Relaxed crystal structures

Au2Bi3 (P63/mmc), relaxed in r2SCAN+rVV10:
{"group": "P6_3/mmc", "cell": {"a": 4.815, "c": 13.44}, "sites": [["Au", "4f", "1/3", "2/3", 0.1453], ["Bi", "2b", 0, 0, 0.25], ["Bi", "4f", "1/3", "2/3", 0.5762]]}

Cu3Au2 (I4/mmm), relaxed in r2SCAN+rVV10:
{"group": "I4/mmm", "cell": {"a": 3.077, "c": 14.482}, "sites": [["Cu", "2a", 0, 0, 0], ["Cu", "4e", 0, 0, 0.2079], ["Au", "4e", 0, 0, 0.3962]]}

Au2Al3 (P-3m1), relaxed in r2SCAN+rVV10:
{"group": "P-3m1", "cell": {"a": 4.287, "c": 5.494}, "sites": [["Al", "1a", 0, 0, 0], ["Al", "2d", "1/3", "2/3", 0.6656], ["Au", "2d", "1/3", "2/3", 0.2049]]}

Au2Zn3 (P-3m1), relaxed in r2SCAN+rVV10:
{"group": "P-3m1", "cell": {"a": 4.283, "c": 5.324}, "sites": [["Zn", "1a", 0, 0, 0], ["Zn", "2d", "1/3", "2/3", 0.6424], ["Au", "2d", "1/3", "2/3", 0.1656]]}

Au2Zn3 (Cmcm), relaxed in r2SCAN+rVV10:
{"group": "Cmcm", "cell": {"a": 13.765, "b": 4.799, "c": 4.567}, "sites": [["Au", "8g", 0.1041, 0.1996, 0.25], ["Zn", "4c", 0, 0.6929, 0.25], ["Zn", "8g", 0.2015, 0.6837, 0.25]]}

Au2Be3 (Cmcm), relaxed in r2SCAN:
{"group": "Cmcm", "cell": {"a": 12.862, "b": 4.481, "c": 4.164}, "sites": [["Au", "8g", 0.1095, 0.2181, 0.25], ["Be", "4c", 0, 0.6902, 0.25], ["Be", "8g", 0.2057, 0.6797, 0.25]]}

Ag3Au2 (I4/mmm), relaxed in r2SCAN+rVV10:
{"group": "I4/mmm", "cell": {"a": 2.876, "c": 20.573}, "sites": [["Ag", "2a", 0, 0, 0], ["Ag", "4e", 0, 0, 0.2005], ["Au", "4e", 0, 0, 0.3999]]}

Au2Hg3 (P4132), relaxed in r2SCAN:
{"group": "P4_132", "cell": {"a": 7.476}, "sites": [["Au", "8c", 0.0362, 0.0362, 0.0362], ["Hg", "12d", 0.125, 0.1857, 0.4357]]}

Au2Zn3 (Fdd2), relaxed in r2SCAN+rVV10:
{"group": "Fdd2", "cell": {"a": 9.187, "b": 13.154, "c": 5.01}, "sites": [["Au", "16b", 0.2179, 0.0535, 0], ["Zn", "16b", 0.2054, 0.1506, 0.465], ["Zn", "8a", 0, 0, 0.6765]]}

Au2Cd3 (Cmcm), relaxed in r2SCAN:
{"group": "Cmcm", "cell": {"a": 15.037, "b": 5.214, "c": 4.878}, "sites": [["Au", "8g", 0.1012, 0.1871, 0.25], ["Cd", "4c", 0, 0.6947, 0.25], ["Cd", "8g", 0.197, 0.6846, 0.25]]}

Au2Zn3 (I4/mmm), relaxed in r2SCAN:
{"group": "I4/mmm", "cell": {"a": 3.338, "c": 13.859}, "sites": [["Zn", "2a", 0, 0, 0], ["Zn", "4e", 0, 0, 0.2011], ["Au", "4e", 0, 0, 0.3958]]}

Au2Cd3 (P-3m1), relaxed in r2SCAN+rVV10:
{"group": "P-3m1", "cell": {"a": 4.604, "c": 5.664}, "sites": [["Cd", "1a", 0, 0, 0], ["Cd", "2d", "1/3", "2/3", 0.6455], ["Au", "2d", "1/3", "2/3", 0.1594]]}
